Relaxed point defects in Ag2Al2Te3Se (C2)

Each is one defect in a periodic cell, named by the atoms that it adds and removes. Nearby atoms may have rearranged, and its site needn't be the most stable one. Unless it was free, the lattice is the bulk crystal's, which may come from another functional.

One Ag vacancy (Ag15Al16Se8Te24), relaxed in r2SCAN+rVV10:
63
Lattice="0 -12.5786 0 -10.3038 6.2893 -5.6043 16.0447 -12.5786 -5.4272" pbc="T T T"
Te 5.724 -8.099 -11.021
Ag 3.78 -12.565 -10.257
Ag 3.796 -6.211 -10.171
Te 1.685 -14.239 -9.562
Te 1.694 -7.939 -9.555
Te 8.271 -17.374 -9.518
Te 8.242 -11.074 -9.504
Al -0.355 -12.71 -8.953
Al -0.358 -6.425 -8.959
Al 6.188 -15.885 -8.899
Al 6.233 -9.515 -8.842
Se 4.306 -10.872 -8.268
Se 10.877 -20.318 -8.22
Se 10.893 -14.012 -8.219
Se 4.361 -17.215 -8.127
Al 8.912 -19.04 -7.578
Al 8.956 -12.708 -7.579
Al 2.406 -9.539 -7.574
Al 2.436 -3.304 -7.647
Te 6.942 -14.258 -6.964
Te 0.355 -11.08 -7.014
Te 6.736 -7.763 -6.976
Te 0.361 -4.807 -7.019
Ag -1.742 -3.134 -6.352
Ag 4.858 -12.565 -6.27
Ag -1.747 -9.41 -6.33
Ag 11.426 -15.708 -6.219
Ag 11.426 -9.434 -6.23
Te -3.713 -4.966 -5.563
Te -10.291 -1.809 -5.599
Te -3.725 1.34 -5.579
Te 9.449 -17.529 -5.472
Te 2.87 -14.389 -5.515
Te 9.422 -11.22 -5.462
Te 3.068 -8.04 -5.538
Ag -5.7 -9.422 -4.793
Ag 7.436 -9.33 -4.83
Ag 1.001 -6.356 -4.791
Ag -5.682 -3.132 -4.783
Ag 7.361 -15.813 -4.673
Ag 0.899 -12.572 -4.743
Te 5.292 -4.98 -4.182
Te -1.171 -7.936 -4.054
Te -1.201 -1.666 -4.06
Te 5.407 -11.069 -4.001
Al 3.337 -9.548 -3.429
Al -3.233 -6.435 -3.434
Al 3.417 -3.338 -3.432
Al -3.228 -0.125 -3.448
Se 1.439 -4.597 -2.783
Se 8.014 -14.045 -2.748
Se 1.436 -10.884 -2.748
Se 8.015 -7.729 -2.73
Al 6.101 -12.724 -2.092
Al -0.488 -9.57 -2.115
Al 6.076 -6.39 -2.133
Al -0.471 -3.283 -2.117
Te 4.07 -14.26 -1.49
Te 4.074 -7.954 -1.456
Te -2.524 -4.8 -1.505
Te -2.516 1.475 -1.488
Ag 1.991 -6.26 -0.773
Ag 1.979 -12.589 -0.748
